Relaxed surfaces of Cs3Pb2Br7 (I4/mmm)

Miller indices refer to the conventional cell with roughly a = 6.0 Å, c = 30.1 Å. A slab's termination, or an adsorbate's site, needn't be the most stable one. Unless it was free, the lattice is the bulk crystal's, which may come from another functional.

A (101) slab (28 Br, 12 Cs and 8 Pb atoms), relaxed in r2SCAN+rVV10 with the first 14 atoms held:
48
Lattice="11.7243 0 0 -2.9311 15.0134 0 0 0 27.8787" pbc="T T F"
Br 2.931 5.248 12.223
Br 8.793 5.248 12.223
Cs 2.931 8.704 12.911
Cs 8.793 8.704 12.911
Br 0 11.113 13.391
Br 5.862 11.113 13.391
Cs 2.931 13.869 13.939
Cs 8.793 13.869 13.939
Br 2.931 1.612 14.488
Br 8.793 1.612 14.488
Cs 0 4.02 14.967
Cs 5.862 4.02 14.967
Br 0 7.476 15.655
Br 5.862 7.476 15.655
Br 2.638 2.978 8.686
Br 9.081 2.975 8.684
Cs 0 0.158 8.976
Cs 5.862 5.041 9.768
Cs -0.004 5.176 9.893
Br 8.793 11.638 10.541
Br 5.842 8.444 10.588
Br 0.025 8.519 10.588
Pb 5.829 11.343 10.599
Pb 0.041 11.394 10.6
Br 2.938 11.752 10.869
Br -0.197 14.383 11.178
Br 6.05 14.362 11.154
Pb 2.942 2.35 11.476
Pb 8.778 2.337 11.471
Br 5.86 2.076 11.787
Br -0.004 2.167 11.911
Br 2.935 10.558 15.968
Br 8.795 10.648 16.091
Pb -0.011 10.375 16.402
Pb 5.878 10.387 16.408
Br 0.197 13.355 16.701
Br 5.674 13.376 16.725
Br -0.007 0.973 17.009
Br 5.863 1.087 17.337
Pb 2.89 1.33 17.278
Pb 8.826 1.381 17.28
Br 2.906 4.206 17.29
Br 8.814 4.28 17.291
Cs 2.935 7.548 17.985
Cs 8.793 7.683 18.111
Cs 2.931 12.566 18.903
Br 0.293 9.747 19.193
Br 5.574 9.75 19.194

A (001) slab (7 Br, 3 Cs and 2 Pb atoms), relaxed in r2SCAN+rVV10:
12
Lattice="5.8622 0 0 0 5.8622 0 0 0 28.2488" pbc="T T F"
Br 0 0 8.188
Cs 2.931 2.931 8.846
Pb 0 0 11.101
Br 2.931 0 11.251
Br 0 2.931 11.251
Br 0 0 14.124
Cs 2.931 2.931 14.124
Br 2.931 0 16.998
Br 0 2.931 16.998
Pb 0 0 17.148
Cs 2.931 2.931 19.403
Br 0 0 20.061

A (110) slab (21 Br, 9 Cs and 6 Pb atoms), relaxed in r2SCAN+rVV10 with the first 16 atoms held:
36
Lattice="8.2903 0 0 -4.1452 14.7245 0 0 0 28.8155" pbc="T T F"
Br 2.073 2.81 12.335
Br 6.218 2.81 12.335
Br -2.073 11.914 12.335
Br 2.073 11.914 12.335
Br 0 0 14.408
Cs 4.145 0 14.408
Pb 0 2.995 14.408
Cs 4.145 5.266 14.408
Br 0 5.934 14.408
Br 4.145 8.79 14.408
Cs 0 9.459 14.408
Pb 4.145 11.73 14.408
Br 2.073 2.81 16.48
Br 6.218 2.81 16.48
Br -2.073 11.914 16.48
Br 2.073 11.914 16.48
Br 1.403 2.815 8.618
Br 2.742 11.91 8.618
Pb 3.796 2.958 10.071
Pb 0.349 11.766 10.071
Br 4.145 0 10.512
Cs 0 0 10.689
Cs 0.018 5.406 10.707
Br 3.866 5.829 10.706
Br 0.279 8.895 10.706
Cs 4.127 9.318 10.707
Cs 0 0 18.126
Cs 0.018 5.406 18.109
Br 3.866 5.829 18.109
Br 0.279 8.895 18.109
Cs 4.127 9.318 18.109
Br 4.145 0 18.304
Pb 3.796 2.958 18.745
Pb 0.349 11.766 18.745
Br 1.403 2.815 20.198
Br 2.742 11.91 20.198

A (312) slab (42 Br, 18 Cs and 12 Pb atoms), relaxed in r2SCAN+rVV10 with the first 32 atoms held:
72
Lattice="15.2968 0 0 -4.4931 17.985 0 0 0 27.9393" pbc="T T F"
Br 10.907 3.68 11.779
Br 8.66 12.673 11.779
Cs 2.822 8.348 11.869
Br 1.219 17.501 11.952
Br 6.215 9.196 12.309
Cs 9.105 0.364 12.392
Br 1.02 5.032 12.481
Br -1.226 14.024 12.481
Pb 9.044 9.902 12.676
Cs 14.174 1.63 13.05
Br 11.927 10.623 13.05
Pb -0.487 11.343 13.424
Br 9.783 7.221 13.619
Br 7.537 16.213 13.619
Cs 3.945 2.896 13.708
Br 2.343 12.05 13.791
Br 7.338 3.744 14.148
Cs 5.735 12.897 14.232
Br -0.103 8.573 14.321
Br -2.349 17.565 14.321
Pb 10.167 4.451 14.515
Br 13.05 5.171 14.889
Cs 10.804 14.164 14.889
Pb 0.636 5.891 15.263
Br 10.907 1.769 15.458
Br 8.66 10.762 15.458
Cs 0.576 15.43 15.547
Br 3.466 6.598 15.631
Br 3.968 16.277 15.987
Cs 6.858 7.446 16.071
Br 1.02 3.121 16.16
Br -1.226 12.114 16.16
Br -0.841 15.941 8.745
Cs 5.028 1.456 9.001
Pb 11.218 2.821 9.138
Br 0.932 7.212 9.138
Br 8.313 2.505 9.34
Br 13.863 4.026 9.552
Pb 1.523 4.565 9.716
Cs 11.928 12.394 10.004
Br 12.018 0.342 10.109
Br 9.99 8.917 10.084
Br 4.39 4.87 10.444
Cs 1.699 13.925 10.518
Br -0.067 10.662 10.643
Br 1.942 1.564 10.793
Cs 7.737 5.939 10.953
Pb 7.818 15.345 10.97
Br 4.981 14.846 11.141
Br 10.784 15.835 11.279
Pb -1.673 16.79 11.335
Cs 13.143 7.265 11.454
Cs 11.834 8.528 16.486
Pb 6.861 16.988 16.604
Br 9.7 17.943 16.66
Br 4.7 0.947 16.798
Pb 1.863 0.448 16.969
Cs 1.944 9.855 16.986
Br 7.738 14.23 17.146
Br 9.748 5.132 17.296
Cs 7.981 1.868 17.422
Br 5.29 10.923 17.496
Br -2.337 15.452 17.83
Cs 13.05 3.4 17.935
Br -0.309 6.876 17.855
Pb 8.157 11.228 18.224
Br 11.114 11.767 18.387
Br 1.368 13.289 18.599
Br 8.749 8.581 18.801
Pb -1.537 12.973 18.801
Cs 4.653 14.338 18.938
Br 6.028 17.838 19.195

A (101) slab (14 Br, 6 Cs and 4 Pb atoms), relaxed in r2SCAN+rVV10 with the first 9 atoms held:
24
Lattice="5.8622 0 0 -2.9311 15.0134 0 0 0 27.33" pbc="T T F"
Br 0 2.184 11.613
Pb 2.931 2.365 11.649
Br 2.931 5.248 12.223
Cs 2.931 8.704 12.911
Br 0 11.113 13.391
Cs 2.931 13.869 13.939
Br 2.931 1.612 14.488
Cs 0 4.02 14.967
Br 0 7.476 15.655
Br 2.931 2.823 8.667
Cs 0 0.081 8.896
Cs 0 5.125 9.745
Br 0 8.441 10.526
Br 2.931 11.68 10.451
Pb 0 11.306 10.65
Br 0 14.408 10.866
Br 2.931 10.483 16.067
Br 0 13.414 16.366
Pb 0 10.338 16.576
Br 0 1.088 17.065
Br 2.931 4.132 17.222
Pb 2.931 1.193 17.353
Cs 2.931 7.505 18.152
Br 0 9.403 19.209

A (310) slab (42 Br, 18 Cs and 12 Pb atoms), relaxed in r2SCAN+rVV10 with the first 28 atoms held:
72
Lattice="17.3989 0 0 7.5233 15.6882 0 0 0 27.5026" pbc="T T F"
Br 1.885 2.282 11.898
Br 9.589 7.131 11.898
Br 14.346 10.126 11.898
Br 22.05 14.975 11.898
Pb 3.522 0.027 12.824
Br 6.01 1.593 12.824
Cs 8.992 3.47 12.824
Cs 13.449 6.275 12.824
Cs 17.905 9.08 12.824
Br 20.888 10.958 12.824
Pb 23.375 12.524 12.824
Br 8.511 14.119 12.824
Br 12.552 2.425 13.751
Br 17.308 5.419 13.751
Br 7.614 10.269 13.751
Br 12.371 13.263 13.751
Cs 16.411 1.569 14.678
Cs 3.469 4.374 14.678
Br 6.451 6.252 14.678
Pb 8.939 7.818 14.678
Br 11.474 9.413 14.678
Pb 14.008 11.008 14.678
Br 16.496 12.574 14.678
Cs 19.478 14.452 14.678
Br 2.872 0.713 15.605
Br 10.576 5.563 15.605
Br 15.333 8.557 15.605
Br 23.038 13.407 15.605
Br 13.858 0.251 8.216
Br 18.704 3.301 8.216
Pb 9.946 6.306 9.235
Pb 14.936 9.447 9.235
Br 12.011 8.559 9.27
Cs 17.344 0.087 9.625
Cs 4.596 2.859 9.629
Cs 20.357 12.78 9.629
Br 7.397 5.026 9.719
Br 17.192 11.192 9.719
Br 6.59 11.646 10.075
Br 11.571 14.782 10.075
Br 11.565 4.291 10.19
Br 16.052 7.116 10.19
Pb 13.003 1.438 10.607
Pb 18.003 4.586 10.607
Br 15.513 2.996 11.171
Br 3.154 5.958 11.222
Br 18.186 15.421 11.222
Cs 5.885 8.119 11.387
Cs 10.36 11.182 11.418
Cs 15.057 13.893 11.387
Br 9.377 1.667 16.09
Br 19.365 7.953 16.09
Pb 12.033 2.926 16.445
Pb 17.081 6.103 16.445
Cs 5.069 9.733 16.368
Cs 13.954 15.327 16.368
Br 14.284 4.949 16.476
Cs 9.408 12.694 16.496
Br 13.657 0.732 17.166
Br 18.357 3.691 17.166
Br 8.624 8.42 17.482
Br 13.601 11.553 17.482
Br 5.134 2.792 17.736
Cs 7.841 4.807 17.676
Cs 12.361 8.003 17.687
Cs 17.197 10.696 17.676
Br 20.184 12.267 17.736
Br 7.604 15.561 18.037
Pb 2.689 1.274 18.412
Pb 22.611 13.814 18.412
Br 6.796 11.585 18.892
Br 11.538 14.57 18.892

A (312) slab (42 Br, 18 Cs and 12 Pb atoms), relaxed in r2SCAN+rVV10 with the first 32 atoms held:
72
Lattice="15.2968 0 0 -4.4931 17.985 0 0 0 28.1176" pbc="T T F"
Br 10.907 3.68 11.869
Br 8.66 12.673 11.869
Cs 2.822 8.348 11.958
Br 1.219 17.501 12.041
Br 6.215 9.196 12.398
Cs 9.105 0.364 12.481
Br 1.02 5.032 12.571
Br -1.226 14.024 12.571
Pb 9.044 9.902 12.765
Cs 14.174 1.63 13.139
Br 11.927 10.623 13.139
Pb -0.487 11.343 13.513
Br 9.783 7.221 13.708
Br 7.537 16.213 13.708
Cs 3.945 2.896 13.797
Br 2.343 12.05 13.88
Br 7.338 3.744 14.237
Cs 5.735 12.897 14.321
Br -0.103 8.573 14.41
Br -2.349 17.565 14.41
Pb 10.167 4.451 14.604
Br 13.05 5.171 14.978
Cs 10.804 14.164 14.978
Pb 0.636 5.891 15.353
Br 10.907 1.769 15.547
Br 8.66 10.762 15.547
Cs 0.576 15.43 15.636
Br 3.466 6.598 15.72
Br 3.968 16.277 16.076
Br 1.02 3.121 16.249
Cs 6.858 7.446 16.16
Br -1.226 12.114 16.249
Br 10.621 5.773 8.546
Br -0.844 15.801 8.893
Cs 5.106 1.308 9.038
Pb 11.091 3.105 9.08
Br 8.291 2.458 9.42
Br 14.009 4.001 9.7
Pb 1.564 4.272 9.936
Cs 11.844 12.394 10.09
Br 9.899 9.16 10.15
Br 12.06 0.301 10.36
Br 4.437 4.756 10.554
Cs 1.742 13.851 10.633
Br 1.883 1.627 10.739
Br 0.011 10.498 10.709
Cs 7.871 5.931 10.855
Pb 7.792 15.488 10.99
Br 4.965 14.905 11.216
Br 10.83 15.827 11.356
Cs 12.709 7.105 11.478
Pb -1.654 16.691 11.472
Cs 12.268 8.689 16.64
Pb 6.842 17.087 16.646
Br 9.655 17.951 16.761
Br 4.715 0.889 16.902
Pb 1.888 0.306 17.128
Cs 1.809 9.863 17.263
Br 9.67 5.296 17.409
Br 7.798 14.167 17.379
Cs 7.939 1.942 17.485
Br 5.243 11.037 17.563
Br -2.379 15.492 17.757
Cs 13.133 3.399 18.027
Br -0.219 6.633 17.968
Pb 8.116 11.522 18.182
Br 10.968 11.793 18.418
Br 1.389 13.336 18.698
Pb -1.411 12.689 19.037
Cs 4.574 14.485 19.08
Br 6.032 17.978 19.225
Br -0.941 10.021 19.571

A (211) slab (28 Br, 12 Cs and 8 Pb atoms), relaxed in r2SCAN+rVV10 with the first 19 atoms held:
48
Lattice="13.1082 0 0 3.9325 14.7827 0 0 0 27.6325" pbc="T T F"
Cs 7.865 0.232 11.858
Br 5.243 12.216 12.107
Cs 11.797 9.77 12.325
Br 11.797 6.26 12.637
Br 5.243 3.148 12.914
Pb 11.797 3.332 12.898
Br 11.797 0.349 13.163
Pb 15.73 12.148 13.429
Br 9.176 12.332 13.413
Br 2.622 9.22 13.69
Cs 2.622 5.71 14.002
Br 9.176 3.264 14.22
Cs 2.622 0.465 14.469
Br 13.108 12.448 14.718
Cs 6.554 10.003 14.936
Br 6.554 6.492 15.248
Br 13.108 3.381 15.526
Pb 6.554 3.564 15.509
Br 6.554 0.581 15.775
Br 6.097 11.97 8.251
Br 10.719 12.091 9.711
Cs 4.059 14.681 9.843
Cs 4.223 9.519 10.12
Pb 4.024 3.21 10.395
Pb 7.971 11.985 10.425
Br 10.231 2.841 10.505
Br 4.414 6.06 10.72
Br 3.902 0.264 10.794
Br 14.547 12.013 10.868
Br 7.778 9.164 11.427
Br 1.475 3.166 11.506
Cs 8.062 5.7 11.732
Br 10.691 9.484 15.909
Pb 10.401 12.418 15.886
Cs 10.452 5.989 16.327
Br 3.53 12.798 16.428
Br 3.783 3.38 16.596
Cs 10.435 1.119 16.86
Cs 14.391 9.891 16.935
Br 7.494 12.767 17.098
Br 14.527 6.52 17.502
Br 7.831 3.916 18.04
Pb 1.02 3.678 18.19
Br 4.782 9.682 18.211
Cs 5.014 6.174 18.465
Pb 5.18 12.583 18.636
Br 0.743 0.711 18.673
Br 11.518 3.97 19.071

A (314) slab (42 Br, 18 Cs and 12 Pb atoms), relaxed in r2SCAN+rVV10 with the first 26 atoms held:
72
Lattice="15.2968 0 0 2.2465 18.4011 0 0 0 27.5011" pbc="T T F"
Pb 1.76 5.388 11.785
Pb 10.167 0.626 12.12
Cs 5.069 14.321 12.34
Br 4.589 5.042 12.503
Br 1.02 2.677 12.639
Br 2.144 11.877 12.639
Br 13.05 0.274 12.852
Cs 14.174 9.475 12.852
Br 10.907 7.072 13.064
Br 12.03 16.273 13.064
Br 8.461 13.907 13.2
Cs 7.982 4.628 13.364
Pb 2.883 18.323 13.583
Pb 11.291 13.562 13.918
Cs 3.945 8.856 14.137
Br 5.712 17.978 14.301
Br 1.02 6.412 14.437
Br 2.144 15.612 14.437
Cs 13.05 4.009 14.649
Br 14.174 13.21 14.649
Br 9.783 1.607 14.862
Br 10.907 10.807 14.862
Br 7.338 8.442 14.998
Cs 9.105 17.564 15.161
Pb 1.76 12.858 15.381
Pb 10.167 8.096 15.716
Pb 4.175 16.378 8.207
Br 2.439 4.288 9.174
Br 2.987 14.195 9.355
Cs 4.977 7.059 9.534
Br 6.548 16.318 9.577
Br 13.175 17.753 9.596
Br 15.109 11.592 9.673
Cs 13.79 2.357 9.937
Br 11.843 9.121 9.893
Pb 2.501 11.004 9.993
Br 3.097 18.026 10.091
Cs 10.107 15.783 10.175
Pb 11.222 6.467 10.315
Br 8.313 6.805 10.282
Br 1.947 8.34 10.941
Cs 3.991 1.559 11.001
Br 5.439 10.456 11.047
Br 14.079 5.693 11.232
Br 11.792 12.725 11.338
Br 10.748 3.431 11.38
Cs 15.026 14.85 11.379
Br 7.213 0.609 11.778
Cs 8.935 10.113 11.778
Cs 2.992 3.371 15.724
Br 4.714 12.875 15.723
Br 16.476 10.053 16.121
Cs 14.444 17.036 16.122
Br 0.135 0.759 16.164
Br 13.145 7.791 16.27
Br 6.488 3.028 16.454
Cs 7.936 11.925 16.5
Br 9.98 5.144 16.56
Br 3.614 6.679 17.22
Pb 16.001 7.017 17.186
Cs 4.067 16.102 17.326
Br 11.076 13.859 17.41
Pb 9.426 2.48 17.508
Br 15.381 4.363 17.608
Cs 13.434 11.127 17.564
Br 12.114 1.892 17.828
Br 16.296 14.132 17.905
Br 7.625 15.567 17.924
Cs 6.95 6.425 17.967
Br 11.186 17.69 18.146
Br 9.488 9.196 18.327
Pb 9.998 15.507 19.294

A (310) slab (42 Br, 18 Cs and 12 Pb atoms), relaxed in r2SCAN+rVV10 with the first 28 atoms held:
72
Lattice="17.3989 0 0 7.5233 15.6882 0 0 0 27.5026" pbc="T T F"
Br 11.564 3.994 11.898
Br 16.321 6.988 11.898
Br 6.626 11.838 11.898
Br 11.383 14.832 11.898
Pb 12.889 1.542 12.824
Br 15.424 3.138 12.824
Pb 17.958 4.733 12.824
Br 3.047 6.299 12.824
Cs 6.03 8.177 12.824
Cs 10.486 10.982 12.824
Cs 14.942 13.787 12.824
Br 17.925 15.664 12.824
Br 1.885 2.282 13.751
Br 9.589 7.131 13.751
Br 14.346 10.126 13.751
Br 22.05 14.975 13.751
Pb 3.522 0.027 14.678
Br 6.01 1.593 14.678
Cs 8.992 3.47 14.678
Cs 13.449 6.275 14.678
Cs 17.905 9.08 14.678
Br 20.888 10.958 14.678
Pb 23.375 12.524 14.678
Br 8.511 14.119 14.678
Br 12.552 2.425 15.605
Br 17.308 5.419 15.605
Br 7.614 10.269 15.605
Br 12.371 13.263 15.605
Br 10.873 5.101 8.184
Br 22.851 13.608 8.596
Pb 6.817 11.215 9.104
Pb 12.003 14.158 9.245
Br 9.32 13.004 9.365
Cs 9.815 1.946 9.613
Cs 14.263 4.566 9.707
Br 21.785 9.739 9.737
Br 6.735 0.267 9.793
Cs 19.125 7.63 9.799
Br 18.44 3.945 10.029
Br 13.4 0.923 10.059
Br 13.202 11.837 10.196
Br 8.602 8.89 10.288
Pb 9.953 6.293 10.6
Pb 14.931 9.49 11.126
Cs 20.447 12.904 11.137
Br 12.61 7.671 11.182
Cs 24.664 15.606 11.166
Br 7.632 4.566 11.281
Cs 4.578 2.895 11.387
Br 17.579 10.759 11.362
Br 6.355 6.498 16.141
Cs 19.357 14.362 16.115
Br 16.303 12.692 16.221
Cs 16.67 1.651 16.337
Br 11.325 9.586 16.32
Cs 3.488 4.353 16.366
Pb 9.003 7.768 16.377
Pb 13.982 10.964 16.903
Br 15.332 8.367 17.215
Br 10.733 5.42 17.306
Br 3.011 0.646 17.443
Br 22.893 13.312 17.473
Br 9.676 1.302 17.71
Cs 4.81 9.627 17.704
Br 19.549 7.518 17.765
Cs 9.671 12.692 17.796
Cs 14.12 15.311 17.89
Br 14.615 4.253 18.137
Pb 11.932 3.099 18.258
Pb 17.118 6.042 18.399
Br 18.483 3.649 18.907
Br 13.062 12.156 19.318

A (211) slab (28 Br, 12 Cs and 8 Pb atoms), relaxed in r2SCAN+rVV10 with the first 19 atoms held:
48
Lattice="13.1082 0 0 3.9325 14.7827 0 0 0 26.576" pbc="T T F"
Br 11.797 6.26 11.581
Pb 11.797 3.332 11.841
Br 5.243 3.148 11.858
Br 11.797 0.349 12.107
Pb 15.73 12.148 12.373
Br 9.176 12.332 12.356
Br 2.622 9.22 12.633
Cs 2.622 5.71 12.946
Br 9.176 3.264 13.163
Cs 2.622 0.465 13.413
Br 13.108 12.448 13.662
Cs 6.554 10.003 13.88
Br 6.554 6.492 14.192
Br 13.108 3.381 14.469
Pb 6.554 3.564 14.453
Br 6.554 0.581 14.718
Pb 10.487 12.381 14.984
Br 3.932 12.565 14.967
Br 10.487 9.453 15.244
Cs 13.052 0.141 8.938
Br 10.921 12.123 8.916
Pb 4.081 3.21 9.335
Br 10.255 2.768 9.412
Br 3.807 0.236 9.484
Cs 4.293 9.48 9.476
Br 4.532 6.059 9.572
Br 14.787 11.999 9.618
Pb 8.263 12.016 9.716
Br 1.499 3.244 10.374
Br 7.928 9.162 10.387
Cs 8.105 5.667 10.749
Cs 8.036 0.168 11.208
Br 5.398 12.365 11.198
Cs 11.816 9.777 11.523
Cs 10.496 5.951 15.395
Br 3.785 3.4 15.499
Cs 10.097 0.931 16.091
Cs 14.262 10.021 16.146
Br 7.601 12.752 16.113
Br 14.449 6.507 16.388
Br 7.795 3.925 16.98
Pb 0.998 3.647 17.136
Br 0.662 0.653 17.216
Br 4.785 9.656 17.179
Br 12.16 12.7 17.29
Cs 4.957 6.175 17.426
Pb 5.203 12.549 17.468
Br 11.519 3.873 18.066

A (112) slab (21 Br, 9 Cs and 6 Pb atoms), relaxed in r2SCAN+rVV10 with the first 12 atoms held:
36
Lattice="8.2903 0 0 0 15.2968 0 0 0 29.4864" pbc="T T F"
Br 4.145 7.338 13.135
Cs 0 7.982 13.316
Br 2.073 1.02 13.51
Br 6.218 1.02 13.51
Pb 4.145 10.167 13.932
Cs 0 13.05 14.743
Br 4.145 13.05 14.743
Pb 4.145 0.636 15.555
Br 2.073 9.783 15.977
Br 6.218 9.783 15.977
Cs 0 2.822 16.17
Br 4.145 3.466 16.351
Cs 0 5.071 8.917
Br 2.229 2.454 9.625
Br 6.061 2.454 9.625
Br 0 8.389 9.76
Pb 0 11.254 9.991
Br 0 14.214 10.36
Cs 4.145 14.573 11.055
Pb 0 1.777 11.303
Br 1.973 11.226 11.955
Br 6.317 11.226 11.955
Cs 4.145 3.899 12.457
Br 0 4.517 12.519
Br 0 6.286 16.968
Cs 4.145 6.905 17.03
Br 1.973 14.875 17.531
Br 6.317 14.875 17.531
Pb 0 9.027 18.183
Cs 4.145 11.528 18.432
Br 0 11.887 19.127
Pb 0 14.847 19.495
Br 0 2.415 19.726
Br 2.229 8.35 19.861
Br 6.061 8.35 19.861
Cs 0 5.733 20.569

A (211) slab (56 Br, 24 Cs and 16 Pb atoms), relaxed in r2SCAN+rVV10 with the first 38 atoms held:
96
Lattice="15.2968 0 0 -6.7396 25.3352 0 0 0 26.8252" pbc="T T F"
Br 5.712 2.876 11.581
Br 2.343 15.544 11.581
Pb 2.883 2.123 11.841
Pb -0.487 14.791 11.841
Br 1.02 8.41 11.858
Br -2.349 21.077 11.858
Br 0 1.356 12.107
Br -3.37 14.024 12.107
Pb 12.414 0.59 12.373
Br 10.907 6.971 12.356
Pb 9.044 13.257 12.373
Br 7.537 19.638 12.356
Br 6.215 12.504 12.633
Br 2.845 25.172 12.633
Cs 2.822 11.602 12.946
Cs -0.548 24.27 12.946
Br 2.144 4.639 13.163
Br -1.226 17.307 13.163
Cs -2.247 10.254 13.413
Cs -5.616 22.921 13.413
Br 12.03 3.2 13.662
Br 8.66 15.868 13.662
Cs 7.982 8.905 13.88
Cs 4.612 21.573 13.88
Br 4.589 8.003 14.192
Br 1.219 20.67 14.192
Br 3.267 0.869 14.469
Pb 1.76 7.25 14.453
Br -0.103 13.537 14.469
Pb -1.61 19.918 14.453
Br -1.123 6.483 14.718
Br -4.493 19.151 14.718
Pb 11.291 5.716 14.984
Br 9.783 12.097 14.967
Pb 7.921 18.384 14.984
Br 6.414 24.765 14.967
Br 8.461 4.964 15.244
Br 5.091 17.631 15.244
Br 7.728 17.98 8.825
Cs 0.138 0.087 8.922
Br 10.939 5.243 8.853
Pb 0.713 9.636 9.349
Pb -2.583 22.233 9.348
Br 1.948 3.452 9.42
Cs 6.932 11.036 9.423
Cs 3.528 23.672 9.431
Br -1.225 16.351 9.525
Br -5.542 21.818 9.485
Br -1.957 8.368 9.607
Br 3.622 9.905 9.615
Br 0.276 22.601 9.622
Br 12.044 1.532 9.654
Pb 10.375 7.841 9.698
Pb 7.001 20.481 9.716
Br 8.372 14.332 9.826
Br 7.527 7.374 10.427
Br 4.155 20.128 10.383
Br -3.222 24.74 10.411
Cs 4.163 6.343 10.67
Br -0.062 11.909 10.68
Cs 0.852 18.988 10.76
Cs -1.241 4.954 10.991
Cs -4.513 17.323 10.972
Br 6.583 23.342 11.222
Br 9.917 10.577 11.301
Cs 9.091 3.79 11.488
Cs 5.759 16.412 11.453
Cs 5.082 4.049 15.337
Cs 1.675 16.763 15.373
Br -2.483 22.597 15.525
Br 0.851 9.833 15.604
Cs 0.117 2.886 15.834
Cs -3.35 15.852 15.853
Cs 6.582 14.187 16.065
Br 7.496 21.266 16.145
Cs 10.01 1.497 16.155
Br 6.647 0.465 16.399
Br 10.656 8.435 16.414
Br 3.278 13.047 16.442
Br -0.938 18.843 17
Pb 3.799 -0.001 17.127
Pb 0.433 12.694 17.109
Br 2.129 6.307 17.172
Br 7.158 10.574 17.203
Br 3.812 23.269 17.21
Br -5.906 24.806 17.218
Br -2.32 11.357 17.34
Br 8.658 16.824 17.3
Br 12.225 4.387 17.405
Cs 3.906 9.503 17.394
Cs 0.502 22.139 17.402
Pb 10.017 10.942 17.477
Pb 6.721 23.538 17.477
Cs -1.261 7.753 17.903
Br 3.235 2.596 17.972
Br -0.294 15.195 18

A (213) slab (35 Br, 15 Cs and 10 Pb atoms), relaxed in r2SCAN+rVV10 with the first 29 atoms held:
60
Lattice="13.1082 0 0 -1.3108 15.2405 0 0 0 31.3926" pbc="T T F"
Br 7.865 13.878 12.622
Cs 10.487 7.117 13.071
Br 6.554 1.691 13.163
Cs 1.311 11.506 13.256
Br 3.932 4.745 13.705
Pb 5.243 14.038 13.936
Br 11.797 14.216 13.889
Br 1.311 8.101 14.165
Cs 10.487 2.029 14.43
Br 5.243 11.198 14.695
Pb 1.311 5.261 14.924
Br 7.865 5.083 14.971
Br 2.622 14.555 15.155
Cs 5.243 7.793 15.604
Br 1.311 2.368 15.696
Cs 9.176 12.182 15.789
Br 11.797 5.421 16.238
Br 6.554 14.893 16.421
Pb 0 14.715 16.469
Br 9.176 8.777 16.698
Cs 5.243 2.706 16.963
Br 0 11.875 17.228
Br 2.622 5.759 17.504
Pb 9.176 5.937 17.456
Br 10.487 15.231 17.688
Cs 0 8.47 18.137
Br 9.176 3.044 18.229
Cs 3.932 12.859 18.321
Br 6.554 6.097 18.77
Cs 11.408 10.21 8.816
Br 8.791 12.613 8.917
Br 11.577 6.867 9.627
Pb 11.754 4.014 9.858
Cs 8.107 0.452 9.951
Br 0.106 12.939 10.12
Br 11.774 1.027 10.255
Br 9.24 3.887 11.072
Pb 10.564 13.397 11.191
Cs 6.656 10.859 11.315
Br 4.019 13.514 11.306
Br 6.877 7.521 12.182
Br 10.39 10.607 12.236
Br -0.117 4.114 12.32
Cs 2.537 1.156 12.385
Pb 6.557 4.696 12.528
Pb 9.152 0.106 18.935
Br 2.649 0.393 19.014
Br 3.864 9.335 19.029
Br 7.565 12.465 19.131
Cs 0.025 3.813 19.277
Br 10.531 6.64 19.863
Br 6.381 0.881 19.957
Cs 7.694 9.071 20.204
Pb 3.906 6.595 20.296
Br 3.421 3.626 20.783
Br 1.159 6.976 21.18
Pb 4.018 0.797 21.426
Br 2.979 13.188 21.765
Cs 2.586 9.873 22.496
Br 5.289 7.715 22.553

A (213) slab (49 Br, 21 Cs and 14 Pb atoms), relaxed in r2SCAN+rVV10 with the first 29 atoms held:
84
Lattice="13.1082 0 0 -1.3108 15.2405 0 0 0 36.4583" pbc="T T F"
Br 2.622 14.555 15.155
Cs 5.243 7.793 15.604
Br 1.311 2.368 15.696
Cs 9.176 12.182 15.789
Br 11.797 5.421 16.238
Br 6.554 14.893 16.421
Pb 0 14.715 16.469
Br 9.176 8.777 16.698
Cs 5.243 2.706 16.963
Br 0 11.875 17.228
Br 2.622 5.759 17.504
Pb 9.176 5.937 17.456
Br 10.487 15.231 17.688
Cs 0 8.47 18.137
Br 9.176 3.044 18.229
Cs 3.932 12.859 18.321
Br 6.554 6.097 18.77
Pb 9.176 0.151 19.002
Br 2.622 0.329 18.954
Br 3.932 9.454 19.231
Cs 0 3.382 19.496
Br 7.865 12.551 19.76
Br 10.487 6.436 20.037
Pb 3.932 6.614 19.989
Br 6.554 0.667 20.221
Cs 7.865 9.146 20.67
Br 3.932 3.72 20.762
Cs 11.797 13.535 20.854
Br 1.311 6.774 21.303
Br 8.967 12.432 8.953
Cs 11.67 10.126 9.077
Cs 8.25 0.153 9.83
Br 11.021 6.825 9.887
Br 12.131 1.019 10.041
Pb 11.669 4.022 9.965
Br 0.272 12.963 10.325
Br 9.276 3.413 11.22
Br 4.268 13.075 11.22
Pb 10.688 13.48 11.195
Cs 7.036 10.817 11.545
Cs 2.383 1.238 12.302
Br 6.058 1.61 12.389
Br -0.156 4.189 12.409
Pb 6.6 4.602 12.375
Br 7.039 7.479 12.464
Br 10.625 10.719 12.468
Br 8.076 14.103 12.849
Cs 10.551 7.279 13.446
Cs 1.26 11.583 13.569
Br 4.075 4.725 13.777
Pb 5.229 14.084 13.755
Br 11.741 14.326 13.858
Br 1.189 8.187 14.53
Cs 10.64 1.973 14.787
Br 7.875 4.498 14.842
Br 5.385 11.331 14.788
Pb 1.353 5.313 14.966
Br 10.687 1.326 21.356
Br 11.504 10.008 21.484
Pb 3.905 0.761 21.646
Cs 7.789 4.293 21.843
Br 2.645 13.105 21.764
Br 5.285 7.096 22.458
Br 1.199 1.261 22.686
Pb 11.786 7.34 22.768
Cs 2.737 9.737 22.949
Cs 6.443 13.894 23.116
Br 12.084 4.331 23.407
Br 9.01 7.322 23.656
Pb 11.669 1.42 23.995
Br 10.006 13.763 23.962
Br 6.348 10.46 24.052
Cs 2.628 4.934 24.156
Br 8.695 1.975 24.409
Br 4.814 0.851 24.544
Br -0.067 8.499 25.007
Cs 9.955 10.438 25.183
Pb 6.402 7.686 25.327
Br 6.013 4.582 25.38
Br 3.662 8.101 26.089
Pb 6.714 1.81 26.353
Br 6.251 14.324 26.77
Cs 5.001 11.129 27.376
Br 7.686 8.936 27.588
